Relaxed point defects in LaGaO3 (Pnma)

Each is one defect in a periodic cell, named by the atoms that it adds and removes. Nearby atoms may have rearranged, and its site needn't be the most stable one. Unless it was free, the lattice is the bulk crystal's, which may come from another functional.

One interstitial Ag atom (AgGa16La16O48, charge -1), relaxed in r2SCAN:
81
Lattice="-11.0029 0 0 -5.5014 7.7815 5.5228 -5.5014 7.7815 -5.5228" pbc="T T T"
Ag -12.941 8.008 -4.371
O -9.486 8.077 -4.248
O -15.136 8.256 -4.236
O -6.78 8.079 -4.116
O -13.733 5.948 -3.154
O -8.218 5.865 -3.21
La -10.899 5.776 -2.884
Ga -8.213 3.967 -2.807
La -5.559 5.888 -2.84
Ga -8.226 7.799 -2.781
La -16.405 9.719 -2.797
La -10.872 9.774 -2.836
Ga -13.725 11.645 -2.763
O -8.247 9.739 -2.422
O -11.765 7.745 -2.301
O -13.816 9.705 -2.253
Ga -13.683 7.741 -2.141
O -4.231 4.249 -1.579
O -15.413 7.476 -1.547
O -9.718 11.901 -1.547
O -15.143 11.957 -1.47
O -12.427 4.212 -1.409
O -9.641 4.227 -1.414
O -17.91 11.936 -1.413
O -6.974 4.227 -1.324
O -9.525 7.516 -1.326
O -6.934 7.513 -1.327
O -12.419 11.994 -1.342
O -5.325 2.023 -0.555
O -11.022 2.031 -0.483
O -13.097 7.626 -0.375
O -16.519 9.744 -0.363
O -11.035 9.731 -0.381
La -8.443 2.309 -0.207
La -19.327 13.476 -0.195
Ga -5.534 3.88 -0.06
Ga -11.124 7.792 -0.078
Ga -16.478 11.681 -0.073
Ga -10.994 11.68 -0.057
La -13.801 13.667 -0.113
Ga -10.943 0.056 -0.039
La -2.675 1.89 -0.04
Ga -11.06 3.979 -0.049
La -13.908 5.585 0.045
La -8.3 5.954 -0.009
Ga -16.483 7.777 0
La -8.205 9.667 -0.032
La -13.682 9.821 0.191
O -11.043 5.888 0.326
O -16.318 13.582 0.262
O -10.918 13.643 0.28
O -5.498 5.812 0.411
O -4.038 3.583 1.213
O -9.493 11.433 1.192
O -12.363 3.618 1.341
O -9.629 3.709 1.344
O -9.498 8.051 1.274
O -6.845 3.539 1.399
O -15.126 8.109 1.384
O -6.807 8.063 1.404
O -15.091 11.448 1.355
O -17.816 11.471 1.36
O -12.257 11.474 1.438
O -12.093 8.169 1.699
O -13.836 5.803 2.373
O -8.171 5.848 2.403
La -16.507 9.764 2.646
Ga -2.732 3.86 2.699
La -11.009 5.884 2.743
Ga -13.699 7.787 2.731
Ga -8.23 7.809 2.719
La -10.807 9.797 2.651
Ga -19.231 11.769 2.687
La -5.543 5.896 2.79
O -13.807 9.792 3.022
O -8.214 9.779 3.059
O -9.63 7.543 4.046
O -12.4 7.247 4.054
O -15.148 7.529 4.058
O -6.905 7.568 4.173
Ga -10.975 7.852 5.413

One interstitial Ag atom (AgGa16La16O48, charge +2, atomic moments summing to 0.9 μB), loosely relaxed in r2SCAN:
81
Lattice="-11.0029 0 0 -5.5014 7.7815 5.5228 -5.5014 7.7815 -5.5228" pbc="T T T"
O -9.548 8.119 -4.259
O -15.157 7.911 -4.086
O -6.847 8.092 -4.145
O -12.279 7.949 -4.016
O -8.234 5.865 -3.158
O -13.731 5.81 -3.109
La -5.504 5.887 -2.761
Ga -8.255 7.815 -2.841
La -16.494 9.677 -2.758
La -10.926 9.71 -2.798
Ga -13.736 3.883 -2.745
La -11.075 5.856 -2.734
Ga -13.741 7.752 -2.684
Ga -13.769 11.659 -2.677
O -13.766 9.701 -2.36
O -8.267 9.753 -2.415
O -9.707 4.167 -1.485
O -6.815 4.231 -1.453
O -4.177 4.165 -1.458
O -9.726 7.619 -1.512
O -9.712 11.935 -1.466
O -15.152 7.475 -1.381
O -6.846 7.648 -1.434
O -15.206 11.983 -1.435
O -12.431 4.18 -1.297
O -12.45 7.443 -1.268
O -17.959 11.928 -1.288
O -12.474 12.001 -1.3
O -10.985 1.928 -0.382
O -5.614 1.932 -0.378
O -16.487 9.746 -0.367
O -11.092 9.74 -0.406
La -8.248 1.277 -0.038
La -2.666 1.974 0.026
Ga -11.048 3.9 0.016
Ag -8.226 3.891 0.009
Ga -5.432 3.882 -0.016
La -13.82 5.808 -0.033
La -8.272 6.5 0.03
Ga -16.443 7.815 0.013
Ga -11.059 7.823 0.008
La -13.694 9.719 0.041
La -8.17 9.888 -0.009
Ga -16.469 11.682 0.014
Ga -11.038 11.664 -0.016
La -19.331 13.455 0.009
La -13.817 13.634 -0.034
Ga -16.452 15.531 -0.008
Ga -11.062 15.523 -0.014
O -5.5 5.849 0.373
O -10.895 5.857 0.384
O -16.416 13.609 0.399
O -11.013 13.597 0.371
O -4.045 3.596 1.286
O -9.547 8.162 1.263
O -15.042 11.357 1.314
O -9.547 11.416 1.287
O -9.664 3.538 1.443
O -15.083 8.081 1.371
O -6.865 8.095 1.366
O -12.303 11.357 1.434
O -12.305 3.612 1.458
O -6.761 3.642 1.515
O -12.289 8.069 1.489
O -17.797 11.409 1.456
O -13.728 5.824 2.362
O -8.255 5.856 2.353
Ga -2.757 3.898 2.742
Ga -13.744 7.738 2.725
La -16.43 9.743 2.734
La -10.962 9.759 2.747
Ga -13.733 11.686 2.683
La -11.041 5.81 2.779
La -5.578 5.817 2.78
Ga -8.261 7.823 2.792
O -13.762 9.708 3.168
O -8.262 9.738 3.153
O -9.719 7.508 4.031
O -15.138 7.459 4.155
O -6.923 7.48 4.152
O -12.459 7.407 4.254

One interstitial C atom (CGa16La16O48, charge +2), loosely relaxed in r2SCAN:
81
Lattice="-11.0029 0 0 -5.5014 7.7815 5.5228 -5.5014 7.7815 -5.5228" pbc="T T T"
Ga -16.508 7.788 -5.512
O -14.943 8.141 -4.33
O -9.458 8.069 -4.296
O -12.181 8.1 -4.012
O -6.692 8.006 -3.931
O -8.269 5.825 -3.162
O -13.755 5.91 -3.144
La -16.383 9.87 -3.136
Ga -13.673 7.885 -2.85
Ga -8.271 3.913 -2.773
La -5.68 5.781 -2.766
La -10.883 9.747 -2.781
Ga -2.79 3.92 -2.745
La -11.166 5.881 -2.735
Ga -8.278 7.769 -2.743
Ga -8.239 11.639 -2.736
O -13.734 9.794 -2.406
O -8.234 9.692 -2.343
O -15.322 7.777 -1.66
O -9.817 4.149 -1.566
O -9.868 7.527 -1.563
O -15.222 12.113 -1.523
O -4.259 4.284 -1.445
O -9.679 11.907 -1.415
O -12.528 4.208 -1.324
O -17.929 11.877 -1.272
O -7.02 4.203 -1.237
O -7.186 7.296 -1.157
O -12.632 7.555 -1.21
O -12.463 11.961 -1.229
C -15.97 8.438 -0.752
O -16.015 9.722 -0.758
O -5.504 1.957 -0.399
O -11.102 1.973 -0.306
O -10.988 9.746 -0.324
Ga -11.073 3.924 -0.082
Ga -5.481 0.024 -0.003
La -2.71 1.945 0.004
La -8.075 1.98 0.001
Ga -5.504 3.872 0.025
La -8.567 5.735 -0.043
Ga -11.034 7.794 -0.01
Ga -10.986 11.692 0.046
Ga -16.48 11.799 -0.006
La -19.329 13.647 -0.024
La -13.87 13.649 -0.029
La -13.829 5.819 0.078
La -13.519 9.775 0.06
La -8.278 9.789 0.054
O -11.063 5.847 0.32
Ga -5.969 7.387 0.369
O -10.922 13.632 0.358
O -16.525 13.665 0.402
O -5.355 5.721 0.577
O -9.522 3.688 1.202
O -9.516 8.006 1.24
O -15.02 11.36 1.2
O -4.017 3.548 1.327
O -14.968 8.101 1.315
O -9.528 11.428 1.315
O -12.331 3.708 1.417
O -17.757 11.322 1.427
O -6.763 3.563 1.491
O -12.237 8.049 1.525
O -12.239 11.449 1.537
O -6.858 8.296 1.625
O -8.08 5.866 2.343
O -13.714 5.823 2.479
La -10.91 9.717 2.739
Ga -8.224 3.931 2.763
La -11.141 5.877 2.78
Ga -13.763 7.81 2.777
Ga -8.294 7.782 2.799
La -16.348 9.767 2.778
La -5.554 5.77 2.986
O -13.756 9.777 3.137
O -8.421 9.758 3.173
O -15.271 7.54 4.035
O -9.776 7.473 4.01
O -7.029 7.52 4.317
O -12.513 7.551 4.286

One interstitial C atom (CGa16La16O48, charge +4), loosely relaxed in r2SCAN:
81
Lattice="-11.0029 0 0 -5.5014 7.7815 5.5228 -5.5014 7.7815 -5.5228" pbc="T T T"
Ga -10.991 7.798 -5.507
O -15.001 8.013 -4.298
O -9.494 8.104 -4.251
O -6.772 7.928 -4.018
O -12.26 8.078 -4.004
O -8.368 5.693 -3.24
O -13.691 5.846 -3.092
La -16.44 9.724 -2.992
La -10.829 9.73 -2.859
La -5.597 5.786 -2.798
Ga -8.261 7.74 -2.779
Ga -13.784 7.783 -2.754
Ga -13.782 11.671 -2.754
Ga -8.176 3.846 -2.657
La -11.093 5.873 -2.691
O -13.918 9.726 -2.425
O -8.17 9.725 -2.367
O -9.806 4.055 -1.592
O -4.235 4.139 -1.499
O -15.311 7.438 -1.497
O -9.73 7.5 -1.513
O -15.308 12.017 -1.495
O -9.724 11.955 -1.511
O -12.473 4.067 -1.297
O -7.064 7.316 -1.319
O -18.064 12.141 -1.322
O -6.977 4.206 -1.22
O -12.499 7.582 -1.246
O -12.498 11.869 -1.245
O -5.536 1.945 -0.364
O -16.609 9.726 -0.422
O -10.841 9.728 -0.37
La -13.189 9.724 -0.152
O -11.112 1.945 -0.133
La -13.815 5.768 -0.093
Ga -5.672 7.492 -0.116
Ga -16.674 11.96 -0.116
La -13.814 13.685 -0.095
La -2.726 1.947 0.03
Ga -11.013 3.919 0.012
Ga -5.489 3.873 0.017
La -8.402 5.77 0.012
Ga -10.95 7.747 -0.015
La -8.26 9.729 0.037
Ga -10.947 11.708 -0.015
La -19.412 13.683 0.016
Ga -11.012 15.533 0.011
La -8.103 1.946 0.091
O -10.973 5.838 0.288
O -10.973 13.615 0.29
O -5.34 5.774 0.472
C -15.734 9.726 0.501
O -16.343 13.678 0.471
O -15.275 8.608 0.957
O -15.277 10.845 0.958
O -9.502 3.66 1.228
O -3.992 3.566 1.274
O -9.532 8.008 1.277
O -9.535 11.442 1.284
O -6.749 8.051 1.416
O -17.757 11.405 1.414
O -6.761 3.591 1.516
O -12.274 3.741 1.505
O -12.279 8.086 1.49
O -12.282 11.37 1.488
O -13.868 5.981 2.283
O -8.189 5.826 2.429
Ga -13.762 3.93 2.745
La -11.1 5.892 2.723
Ga -8.247 7.763 2.723
Ga -19.25 11.69 2.724
La -5.59 5.789 2.833
La -10.849 9.724 2.776
Ga -13.677 7.825 2.865
La -16.654 9.729 3.068
O -8.251 9.725 3.075
O -13.798 9.726 3.151
O -15.31 7.617 3.928
O -9.737 7.533 4.023
O -6.973 7.604 4.227
O -12.483 7.466 4.306

One interstitial C atom (CGa16La16O48, atomic moments summing to 1.4 μB), loosely relaxed in r2SCAN:
81
Lattice="-11.0029 0 0 -5.5014 7.7815 5.5228 -5.5014 7.7815 -5.5228" pbc="T T T"
Ga -11.035 7.787 -5.498
O -15.029 8.089 -4.28
O -9.529 8.088 -4.247
O -12.283 8.047 -4.008
O -6.799 8.009 -4.029
O -8.268 5.819 -3.142
O -13.729 5.852 -3.132
La -16.468 9.714 -3.039
La -10.955 9.718 -2.788
Ga -2.775 3.905 -2.745
La -11.162 5.85 -2.691
La -5.656 5.786 -2.734
Ga -13.802 7.788 -2.722
Ga -8.283 7.765 -2.74
Ga -13.803 11.648 -2.721
Ga -8.283 11.673 -2.743
O -13.628 9.718 -2.416
O -8.271 9.718 -2.366
O -4.287 4.131 -1.491
O -9.798 4.152 -1.515
O -15.3 7.317 -1.5
O -9.776 7.493 -1.494
O -9.769 11.944 -1.491
O -15.295 12.128 -1.496
O -7.045 4.148 -1.24
O -12.552 4.185 -1.231
O -7.045 7.385 -1.236
O -12.53 7.495 -1.209
O -12.525 11.943 -1.213
O -18.041 12.045 -1.243
O -15.563 9.729 -0.852
O -11.123 1.937 -0.356
O -5.567 1.938 -0.362
O -10.979 9.719 -0.351
C -16.712 9.713 -0.285
La -8.137 1.938 0.025
La -2.71 1.934 0.017
Ga -11.041 3.892 -0.027
Ga -5.535 3.87 0.024
La -13.9 5.82 -0.017
La -8.387 5.781 -0.001
Ga -5.561 7.625 0.042
Ga -10.999 7.749 0.015
La -8.259 9.719 0.035
Ga -10.997 11.687 0.015
Ga -16.563 11.811 0.042
La -13.896 13.62 -0.018
La -19.387 13.651 -0.001
La -13.475 9.716 0.097
O -10.958 5.818 0.377
O -5.476 5.768 0.442
O -10.954 13.617 0.377
O -16.481 13.669 0.443
O -9.532 3.565 1.248
O -15.009 8.053 1.23
O -15.015 11.384 1.233
O -4.031 3.565 1.278
O -9.512 8.031 1.271
O -9.516 11.403 1.276
O -12.303 3.642 1.49
O -6.784 3.609 1.512
O -12.231 8.047 1.545
O -12.234 11.391 1.542
O -6.757 7.981 1.583
O -17.766 11.453 1.576
O -13.765 5.838 2.381
O -8.225 5.802 2.389
La -16.413 9.72 2.695
La -5.657 5.804 2.831
La -11.156 5.875 2.788
Ga -8.275 7.747 2.776
Ga -13.794 7.773 2.761
La -10.898 9.716 2.761
Ga -13.793 11.666 2.759
O -13.827 9.719 3.125
O -8.315 9.716 3.132
O -15.304 7.504 4.006
O -9.791 7.525 4.03
O -12.55 7.51 4.289
O -7.053 7.47 4.295
Ga -5.541 7.763 5.497

One interstitial C atom (CGa16La16O48, charge -2), loosely relaxed in r2SCAN:
81
Lattice="-11.0029 0 0 -5.5014 7.7815 5.5228 -5.5014 7.7815 -5.5228" pbc="T T T"
Ga -11.044 7.766 -5.506
O -15.03 8.097 -4.258
O -9.527 8.081 -4.282
O -12.272 7.983 -4.015
O -6.807 7.961 -4.018
O -8.308 5.804 -3.149
O -13.737 5.852 -3.115
La -16.588 9.716 -2.868
Ga -8.317 7.738 -2.753
La -10.96 9.716 -2.793
Ga -8.289 3.881 -2.745
Ga -2.781 3.903 -2.733
La -11.178 5.819 -2.713
La -5.685 5.804 -2.731
Ga -13.817 7.803 -2.701
Ga -13.817 11.633 -2.7
O -13.459 9.718 -2.482
O -8.259 9.717 -2.409
O -9.812 4.133 -1.501
O -4.322 4.129 -1.519
O -15.311 7.276 -1.523
O -9.829 7.508 -1.541
O -9.829 11.929 -1.543
O -15.311 12.162 -1.523
O -7.116 7.331 -1.255
O -18.119 12.104 -1.255
O -12.584 4.197 -1.186
O -7.065 4.166 -1.224
O -12.546 7.48 -1.184
O -12.544 11.957 -1.186
O -15.362 9.72 -0.984
O -11.152 1.937 -0.363
O -5.606 1.938 -0.361
C -16.649 9.718 -0.362
O -10.985 9.719 -0.358
La -2.686 1.937 0.018
Ga -11.046 3.88 -0.002
Ga -5.542 3.891 0.018
La -13.94 5.841 -0.017
La -8.4 5.787 0.027
Ga -10.983 7.763 0.015
Ga -5.563 7.759 -0.001
La -8.065 9.72 0.009
Ga -16.563 11.676 0
Ga -10.982 11.674 0.015
La -13.939 13.593 -0.018
La -19.398 13.651 0.027
La -8.159 1.937 0.075
La -13.467 9.719 0.114
O -10.929 5.823 0.382
O -5.487 5.826 0.412
O -16.49 13.61 0.411
O -10.926 13.613 0.38
O -4.026 3.573 1.243
O -9.465 8.043 1.235
O -9.466 11.393 1.237
O -9.528 3.557 1.267
O -14.962 8.044 1.25
O -14.963 11.391 1.253
O -12.308 3.69 1.507
O -6.769 3.67 1.509
O -6.755 7.942 1.642
O -12.18 8.023 1.589
O -12.179 11.416 1.59
O -17.757 11.495 1.645
O -8.236 5.804 2.407
O -13.808 5.852 2.375
La -16.377 9.717 2.619
Ga -2.814 3.918 2.771
La -5.679 5.839 2.81
La -11.188 5.851 2.793
Ga -13.79 7.776 2.777
Ga -8.282 7.751 2.789
La -10.857 9.718 2.752
O -13.793 9.718 3.157
O -8.33 9.717 3.157
O -15.313 7.523 4.021
O -9.822 7.526 4.005
O -12.566 7.491 4.299
O -7.082 7.459 4.337
Ga -5.544 7.776 5.52

One interstitial C atom (CGa16La16O48, charge -1, atomic moments summing to 0.6 μB), loosely relaxed in r2SCAN:
81
Lattice="-11.0029 0 0 -5.5014 7.7815 5.5228 -5.5014 7.7815 -5.5228" pbc="T T T"
Ga -11.04 7.767 -5.502
O -15.022 8.097 -4.281
O -9.525 8.077 -4.265
O -12.268 8.005 -4.012
O -6.788 8.012 -4.003
O -8.29 5.809 -3.157
O -13.724 5.845 -3.131
La -16.459 9.715 -2.976
La -10.957 9.716 -2.793
Ga -2.779 3.901 -2.733
La -11.176 5.824 -2.716
La -5.689 5.79 -2.729
Ga -13.8 7.784 -2.718
Ga -8.3 7.753 -2.744
Ga -13.801 11.652 -2.718
Ga -8.298 11.682 -2.742
O -13.557 9.718 -2.481
O -8.275 9.717 -2.36
O -9.815 4.139 -1.513
O -4.311 4.137 -1.505
O -15.316 7.288 -1.54
O -9.814 7.484 -1.524
O -9.812 11.952 -1.523
O -15.315 12.148 -1.541
O -12.579 4.189 -1.194
O -7.062 4.152 -1.228
O -7.104 7.346 -1.245
O -12.543 7.495 -1.195
O -12.541 11.941 -1.196
O -18.106 12.092 -1.247
O -15.418 9.718 -0.92
O -11.131 1.937 -0.357
O -5.577 1.938 -0.351
O -10.972 9.719 -0.361
C -16.613 9.719 -0.297
La -8.123 1.937 0.04
La -2.685 1.937 0.042
Ga -11.051 3.891 -0.013
Ga -5.539 3.889 0.022
La -13.931 5.847 -0.024
La -8.397 5.781 0.006
Ga -5.582 7.72 0.005
Ga -10.99 7.751 0.012
La -8.161 9.72 0.038
Ga -16.585 11.717 0.004
Ga -10.987 11.684 0.013
La -13.931 13.595 -0.025
La -19.399 13.656 0.007
La -13.449 9.716 0.111
O -10.944 5.818 0.384
O -5.488 5.817 0.417
O -16.49 13.619 0.416
O -10.942 13.617 0.385
O -9.522 3.557 1.243
O -9.485 8.046 1.25
O -14.985 8.053 1.247
O -14.985 11.384 1.247
O -4.024 3.578 1.261
O -9.486 11.389 1.253
O -12.289 3.641 1.521
O -6.767 3.648 1.512
O -12.2 8.035 1.566
O -6.762 7.996 1.63
O -17.765 11.44 1.631
O -12.2 11.402 1.566
O -13.791 5.846 2.366
O -8.222 5.81 2.392
La -16.383 9.717 2.692
La -5.673 5.833 2.809
La -11.191 5.867 2.793
Ga -13.792 7.774 2.764
Ga -8.281 7.753 2.789
La -10.89 9.717 2.766
Ga -13.791 11.664 2.765
O -13.806 9.718 3.14
O -8.351 9.717 3.168
O -15.317 7.517 4.011
O -9.814 7.519 4.016
O -12.565 7.505 4.296
O -7.078 7.467 4.33
Ga -5.551 7.764 5.511

One interstitial C atom (CGa16La16O48, charge +1, atomic moments summing to 0.7 μB), loosely relaxed in r2SCAN:
81
Lattice="-11.0029 0 0 -5.5014 7.7815 5.5228 -5.5014 7.7815 -5.5228" pbc="T T T"
Ga -16.485 7.773 -5.505
Ga -10.987 7.796 -5.509
O -14.871 8.131 -4.442
O -9.468 8.058 -4.276
O -6.735 8.024 -4.002
O -12.17 8.089 -3.98
O -13.745 5.876 -3.165
O -8.262 5.834 -3.138
La -16.428 9.88 -3.124
Ga -13.715 7.865 -2.868
Ga -2.789 3.91 -2.767
La -10.884 9.744 -2.76
Ga -8.27 3.905 -2.745
La -5.706 5.795 -2.73
La -11.147 5.885 -2.745
Ga -8.252 7.777 -2.727
Ga -8.25 11.658 -2.741
O -8.222 9.71 -2.378
O -13.748 9.787 -2.407
O -15.52 7.85 -2.06
O -9.788 4.19 -1.537
O -9.861 7.55 -1.544
O -15.219 12.117 -1.51
O -12.496 4.204 -1.356
O -4.241 4.254 -1.445
O -9.7 11.894 -1.423
O -17.924 11.901 -1.306
O -7.007 4.234 -1.205
O -12.679 7.524 -1.218
O -12.486 11.96 -1.209
O -7.127 7.391 -1.144
C -15.68 8.405 -0.855
O -16.215 9.705 -0.786
O -5.506 1.952 -0.392
O -11.096 1.979 -0.306
O -11.057 9.733 -0.327
Ga -11.04 3.937 -0.077
La -2.707 1.928 0.018
La -8.068 2.014 0.026
Ga -5.493 3.872 0.035
La -8.475 5.827 -0.019
Ga -11.066 7.804 -0.006
La -8.209 9.73 0.021
Ga -16.466 11.757 -0.028
La -19.333 13.626 -0.028
La -13.856 13.649 -0.017
La -13.777 5.77 0.073
La -13.638 9.743 0.07
Ga -11.008 11.669 0.058
O -11.051 5.868 0.324
Ga -5.684 7.49 0.401
O -16.508 13.647 0.402
O -10.962 13.605 0.404
O -5.333 5.722 0.576
O -9.522 3.718 1.215
O -15.028 11.377 1.238
O -4.019 3.533 1.322
O -9.558 8.035 1.271
O -9.527 11.37 1.299
O -12.362 3.746 1.372
O -17.769 11.305 1.391
O -6.747 3.583 1.524
O -12.31 8.049 1.51
O -15.128 8.147 1.579
O -6.864 8.252 1.55
O -12.248 11.425 1.566
O -8.115 5.865 2.372
O -13.723 5.829 2.457
La -10.926 9.709 2.736
Ga -8.237 3.921 2.78
La -11.127 5.887 2.785
Ga -13.781 7.807 2.845
Ga -8.283 7.782 2.788
La -16.408 9.788 2.806
La -5.575 5.767 2.981
O -8.369 9.746 3.17
O -13.746 9.781 3.199
O -9.754 7.491 4.036
O -15.247 7.422 4.107
O -12.485 7.524 4.284
O -6.998 7.527 4.282

One interstitial C atom (CGa16La16O48, charge +3, atomic moments summing to 0.7 μB), loosely relaxed in r2SCAN:
81
Lattice="-11.0029 0 0 -5.5014 7.7815 5.5228 -5.5014 7.7815 -5.5228" pbc="T T T"
Ga -10.989 7.788 -5.512
O -15.002 8.029 -4.304
O -9.493 8.097 -4.256
O -6.761 7.964 -4.004
O -12.252 8.057 -4.016
O -8.346 5.708 -3.239
O -13.716 5.854 -3.097
La -16.412 9.727 -2.926
La -10.839 9.727 -2.858
La -5.6 5.798 -2.789
Ga -8.261 7.745 -2.776
Ga -13.778 7.783 -2.765
Ga -8.186 3.845 -2.679
La -11.101 5.87 -2.695
O -13.857 9.726 -2.467
O -8.207 9.726 -2.364
O -9.8 4.072 -1.594
O -4.247 4.156 -1.5
O -15.309 7.476 -1.508
O -9.725 7.479 -1.507
O -15.31 11.977 -1.51
O -9.725 11.974 -1.508
O -12.488 4.106 -1.285
O -7.052 7.338 -1.31
O -12.49 7.566 -1.256
O -12.49 11.887 -1.257
O -18.056 12.116 -1.31
O -6.984 4.212 -1.226
O -5.54 1.945 -0.364
O -16.67 9.728 -0.38
O -10.835 9.727 -0.388
O -11.113 1.945 -0.202
La -13.827 5.792 -0.096
Ga -5.658 7.557 -0.085
La -13.232 9.726 -0.136
Ga -16.661 11.896 -0.087
La -13.828 13.656 -0.095
La -2.698 1.946 0.033
Ga -11.015 3.903 0.002
Ga -5.488 3.884 0.011
La -8.4 5.778 0.008
Ga -10.953 7.747 -0.012
La -8.257 9.727 0.041
Ga -10.953 11.706 -0.012
La -19.404 13.674 0.009
Ga -11.015 15.549 0.002
La -8.108 1.944 0.084
O -10.969 5.83 0.305
O -10.969 13.622 0.305
C -15.571 9.728 0.381
O -5.35 5.8 0.456
O -16.352 13.652 0.456
O -15.279 8.561 1.039
O -15.279 10.894 1.04
O -9.5 3.642 1.219
O -3.991 3.574 1.268
O -9.543 8.019 1.286
O -9.543 11.432 1.287
O -6.794 8.027 1.439
O -17.798 11.428 1.438
O -6.751 3.613 1.507
O -12.262 3.707 1.519
O -12.275 8.071 1.491
O -12.277 11.382 1.49
O -13.849 5.966 2.283
O -8.214 5.818 2.425
Ga -13.763 3.926 2.747
La -11.103 5.873 2.735
Ga -8.262 7.761 2.739
Ga -19.265 11.692 2.739
Ga -8.277 3.888 2.757
La -5.6 5.802 2.828
Ga -13.688 7.827 2.844
La -10.872 9.728 2.77
La -16.631 9.727 2.967
O -8.264 9.726 3.097
O -13.753 9.726 3.166
O -15.303 7.601 3.929
O -9.749 7.516 4.022
O -6.989 7.565 4.24
O -12.487 7.46 4.297

One interstitial N atom (Ga16La16NO48, charge -3), loosely relaxed in r2SCAN:
81
Lattice="-11.0029 0 0 -5.5014 7.7815 5.5228 -5.5014 7.7815 -5.5228" pbc="T T T"
O -9.427 7.987 -4.405
O -14.856 8.084 -4.416
O -6.666 7.896 -4.006
O -12.188 8.068 -4.019
O -8.257 5.817 -3.116
O -13.498 5.834 -2.952
Ga -13.778 7.816 -2.853
La -16.498 9.74 -2.949
La -11.007 5.725 -2.779
Ga -8.26 7.756 -2.816
La -5.587 5.8 -2.663
La -10.937 9.668 -2.743
O -14.121 9.742 -2.577
O -8.288 9.704 -2.473
O -12.211 3.774 -1.678
O -6.719 3.941 -1.68
O -9.866 7.513 -1.675
O -17.685 11.894 -1.661
O -15.296 7.495 -1.613
O -12.193 11.26 -1.617
O -9.483 4.174 -1.277
O -12.614 7.886 -1.256
O -9.47 11.942 -1.266
O -3.948 4.138 -1.225
O -7.101 7.573 -1.24
O -14.953 11.929 -1.233
O -11.863 13.563 -0.792
O -16.451 9.729 -0.457
O -5.366 1.916 -0.436
O -10.768 1.974 -0.217
O -10.744 9.658 -0.184
La -13.789 9.813 -0.159
La -8.232 1.961 -0.07
La -2.807 2.003 -0.14
Ga -11.029 3.873 -0.069
La -13.819 5.947 -0.104
Ga -11.024 7.764 -0.087
Ga -5.528 7.82 -0.073
Ga -16.535 11.646 -0.079
La -13.929 13.734 -0.079
Ga -5.559 3.828 -0.021
O -11.333 5.818 0.013
La -8.211 5.753 0.041
La -8.332 9.662 0.001
Ga -11.027 11.901 -0.038
La -19.174 13.621 0.006
Ga -10.992 15.326 -0.046
O -5.561 5.85 0.14
O -16.588 13.621 0.302
O -10.282 13.667 0.808
O -12.561 3.594 1.145
N -7.099 3.695 1.102
O -9.471 7.622 1.133
O -14.959 7.948 1.096
O -18.128 11.435 1.074
O -12.573 11.472 1.115
O -4.282 3.689 1.522
O -9.884 4.008 1.535
O -12.22 7.962 1.498
O -6.737 8.064 1.47
O -15.382 11.48 1.526
O -9.849 11.422 1.553
O -13.701 5.826 2.344
La -5.527 5.651 2.627
La -11.062 5.859 2.607
O -8.048 5.851 2.556
La -11.051 9.745 2.633
Ga -8.202 3.857 2.686
Ga -2.742 3.877 2.713
Ga -13.795 7.761 2.69
Ga -8.253 7.768 2.728
Ga -8.296 11.648 2.68
Ga -13.787 11.661 2.667
La -16.477 9.619 2.84
O -8.547 9.687 2.844
O -13.872 9.707 2.958
O -15.365 7.497 3.853
O -9.835 7.459 3.914
O -12.579 7.624 4.255
O -7.09 8.097 4.275
Ga -11.028 7.799 5.47

One interstitial N atom (Ga16La16NO48, charge -1), loosely relaxed in r2SCAN:
81
Lattice="-11.0029 0 0 -5.5014 7.7815 5.5228 -5.5014 7.7815 -5.5228" pbc="T T T"
O -12.54 7.679 -4.825
O -9.508 8.123 -4.309
O -6.796 8.082 -4.054
O -15.106 8.159 -4.15
N -12.272 8.199 -3.521
O -13.78 5.857 -3.118
O -8.184 5.859 -3.136
Ga -13.753 3.928 -2.771
Ga -8.27 7.798 -2.78
La -16.451 9.774 -2.769
La -10.802 9.814 -2.766
Ga -8.249 3.906 -2.739
La -5.613 5.848 -2.738
La -11.185 5.952 -2.736
Ga -13.75 11.692 -2.735
Ga -13.868 7.845 -2.597
O -8.23 9.756 -2.388
O -14.024 9.82 -2.213
O -9.764 4.214 -1.528
O -4.285 4.166 -1.518
O -9.783 7.55 -1.533
O -9.733 11.973 -1.52
O -15.219 12.072 -1.49
O -15.33 7.454 -1.449
O -12.514 4.194 -1.261
O -17.963 11.979 -1.281
O -12.463 11.988 -1.257
O -7.013 4.212 -1.237
O -7.028 7.533 -1.245
O -12.635 7.513 -1.027
O -5.566 1.935 -0.423
O -11.041 1.979 -0.397
O -16.558 9.763 -0.364
O -11.016 9.765 -0.364
La -19.339 13.604 -0.054
Ga -10.967 0.033 0.02
La -2.617 1.964 0.007
Ga -10.992 3.921 -0.025
Ga -5.524 3.887 0
La -13.899 5.8 -0.024
La -8.363 5.868 -0.046
Ga -16.518 7.806 0.026
Ga -11.011 7.817 0.003
La -8.114 9.76 0.032
Ga -16.449 11.715 0.004
Ga -10.983 11.694 0.005
La -13.799 13.631 -0.02
La -8.146 1.954 0.107
La -13.62 9.737 0.082
O -10.921 5.863 0.338
O -5.481 5.842 0.413
O -16.272 13.613 0.41
O -10.939 13.636 0.39
O -3.992 3.591 1.222
O -9.467 8.081 1.229
O -9.477 11.399 1.237
O -9.52 3.65 1.274
O -15.018 8.097 1.303
O -14.973 11.347 1.281
O -6.762 3.597 1.519
O -12.259 3.654 1.475
O -6.726 8.132 1.505
O -12.22 8.164 1.499
O -12.225 11.43 1.533
O -17.734 11.461 1.497
O -13.802 5.834 2.328
O -8.145 5.858 2.344
Ga -13.732 3.926 2.746
La -11.036 5.814 2.721
Ga -8.191 7.803 2.726
La -10.881 9.743 2.706
La -16.377 9.781 2.726
La -5.569 5.876 2.805
Ga -13.707 7.788 2.75
O -8.266 9.757 3.124
O -13.767 9.738 3.192
O -12.309 7.313 3.965
O -9.616 7.504 3.978
O -15.144 7.511 4.105
O -6.917 7.515 4.234
Ga -10.875 7.753 5.351
